Relaxed surfaces of MgTi2O5 (Cmcm)

Miller indices refer to the conventional cell with roughly a = 3.7 Å, b = 9.7 Å, c = 10.0 Å. A slab's termination, or an adsorbate's site, needn't be the most stable one. Unless it was free, the lattice is the bulk crystal's, which may come from another functional.

A (021) slab (6 Mg, 30 O and 12 Ti atoms), relaxed in r2SCAN:
48
Lattice="3.7286 0 0 1.8643 11.1326 0 0 0 27.9973" pbc="T T F"
O 1.864 7.84 7.486
O 3.729 0.652 8.196
Mg 1.864 9.744 8.184
O 1.864 2.877 8.642
Ti 1.864 1.011 8.763
Ti 1.864 6.941 8.93
O 3.729 10.003 8.858
O 3.729 6.883 9.376
O 1.864 8.538 10.033
O 1.864 5.262 10.343
Ti 1.864 3.342 10.387
Ti 3.729 8.858 10.443
O 1.864 1.279 10.502
O 3.729 3.455 10.951
Mg 3.729 5.66 11.143
O 3.729 10.009 11.77
O 3.729 7.545 11.93
Mg 1.864 0.757 12.422
O 1.864 2.901 12.619
Ti 3.729 3.13 13.088
O 3.729 5.07 13.097
O 3.729 1.078 13.184
Ti 3.729 8.683 13.331
O 1.864 8.987 13.708
O 3.729 10.64 14.289
Ti 1.864 10.944 14.667
O 3.729 7.416 14.813
O 3.729 3.425 14.901
Ti 3.729 5.365 14.909
O 1.864 5.593 15.378
Mg 1.864 7.737 15.575
O 3.729 0.95 16.068
O 1.864 9.618 16.227
Mg 3.729 2.835 16.854
O 3.729 5.04 17.046
O 1.864 7.216 17.495
Ti 1.864 5.153 17.611
Ti 1.864 10.769 17.554
O 1.864 3.233 17.654
O 3.729 11.089 17.965
O 3.729 1.612 18.621
Ti 1.864 1.554 19.067
O 1.864 9.624 19.139
Ti 1.864 7.484 19.235
O 1.864 5.618 19.355
O 3.729 7.843 19.801
Mg 3.729 9.884 19.813
O 1.864 0.655 20.511

A (043) slab (12 Mg, 60 O and 24 Ti atoms), relaxed in r2SCAN with the first 38 atoms held:
96
Lattice="3.7286 0 0 1.8643 24.7779 0 0 0 28.4378" pbc="T T F"
Ti 3.729 1.461 11.672
O 3.729 16.28 11.899
O 3.729 22.81 12.36
Ti 1.864 12.851 12.587
O 3.729 2.858 12.812
Ti 3.729 20.849 12.777
O 3.729 7.016 12.998
O 3.729 13.197 12.979
Mg 1.864 23.309 13.045
O 1.864 9.236 13.064
Mg 3.729 4.823 13.179
O 1.864 14.935 13.246
O 3.729 18.897 13.161
O 1.864 21.116 13.227
O 3.729 0.497 13.413
Ti 1.864 7.283 13.447
Ti 3.729 15.281 13.638
O 1.864 5.322 13.865
O 1.864 11.852 14.325
Ti 3.729 1.893 14.552
Ti 1.864 9.892 14.743
O 3.729 16.678 14.777
O 1.864 2.24 14.944
Mg 3.729 12.351 15.011
O 3.729 20.837 14.963
O 1.864 23.056 15.029
O 1.864 7.939 15.126
Mg 3.729 18.644 15.145
O 3.729 3.978 15.211
O 3.729 10.158 15.192
O 3.729 14.317 15.378
Ti 1.864 21.103 15.413
Ti 1.864 4.324 15.603
O 1.864 19.143 15.83
O 3.729 0.895 16.291
Ti 3.729 15.714 16.518
O 1.864 5.72 16.742
Ti 1.864 23.712 16.708
O 1.864 23.385 7.269
Ti 3.729 23.501 7.841
O 1.864 0.196 8.836
O 1.864 4.071 9.044
O 3.729 6.34 9.104
O 3.729 12.503 9.197
Mg 1.864 2.095 9.443
O 3.729 22.545 9.371
Ti 3.729 4.548 9.531
Ti 1.864 12.593 9.745
O 3.729 2.404 10.005
O 3.729 8.969 10.537
Ti 3.729 23.853 10.627
Ti 3.729 7.107 10.757
O 1.864 14.003 10.794
O 1.864 17.928 10.969
O 1.864 24.139 11.007
Mg 1.864 9.371 11.102
O 3.729 20.165 11.097
O 3.729 5.053 11.21
O 1.864 1.062 11.329
O 1.864 7.25 11.292
O 1.864 11.536 11.263
Mg 1.864 15.945 11.385
Ti 3.729 18.371 11.457
O 1.864 9.941 16.886
O 1.864 16.185 16.851
Mg 1.864 1.335 16.983
O 3.729 12.148 16.98
Mg 1.864 7.738 17.053
O 1.864 21.701 17.08
O 3.729 23.95 17.131
O 3.729 17.867 17.213
O 1.864 3.307 17.346
Ti 3.729 10.035 17.405
Ti 1.864 18.128 17.521
O 3.729 8.223 17.648
O 3.729 14.816 18.169
Ti 1.864 4.684 18.429
Ti 3.729 12.584 18.669
Mg 1.864 15.058 18.745
O 1.864 23.678 18.837
O 3.729 5.047 18.857
O 1.864 19.436 18.898
O 1.864 1.106 18.967
Mg 1.864 21.501 19.028
O 3.729 10.822 19.083
O 1.864 13.11 19.149
O 1.864 16.959 19.356
Ti 3.729 23.778 19.353
O 3.729 21.953 19.58
O 1.864 3.782 20.218
Ti 1.864 18.362 20.399
Mg 3.729 3.848 20.489
Ti 1.864 1.501 20.666
O 3.729 18.465 20.961
O 3.729 24.507 21.043
O 3.729 1.987 21.118

A (010) slab (6 Mg, 30 O and 12 Ti atoms), relaxed in r2SCAN:
48
Lattice="3.7286 0 0 0 10.0146 0 0 0 30.3367" pbc="T T F"
Mg 0 7.511 7.907
O 1.864 7.511 8.165
O 0 5.617 8.489
O 0 9.405 8.489
Ti 1.864 5.574 9.098
Ti 1.864 9.448 9.098
O 1.864 1.117 9.843
O 1.864 3.891 9.843
O 1.864 6.153 10.772
O 1.864 8.869 10.772
Ti 1.864 0.703 11.59
Ti 1.864 4.304 11.59
O 0 0.632 12.115
O 0 4.375 12.115
Mg 1.864 7.511 12.241
O 1.864 2.504 12.434
O 0 7.511 13.067
Mg 0 2.504 13.275
O 1.864 5.626 13.35
O 1.864 9.396 13.35
Ti 0 5.671 13.872
Ti 0 9.351 13.872
O 0 1.131 14.721
O 0 3.877 14.721
O 0 6.138 15.616
O 0 8.884 15.616
Ti 0 0.663 16.465
Ti 0 4.344 16.465
O 1.864 0.619 16.986
O 1.864 4.388 16.986
Mg 0 7.511 17.062
O 0 2.504 17.27
O 1.864 7.511 17.903
Mg 1.864 2.504 18.096
O 0 5.639 18.221
O 0 9.383 18.221
Ti 1.864 5.71 18.746
Ti 1.864 9.312 18.746
O 1.864 1.145 19.565
O 1.864 3.862 19.565
O 1.864 6.124 20.494
O 1.864 8.898 20.494
Ti 1.864 0.567 21.238
Ti 1.864 4.441 21.238
O 0 0.61 21.848
O 0 4.398 21.848
O 1.864 2.504 22.171
Mg 0 2.504 22.43
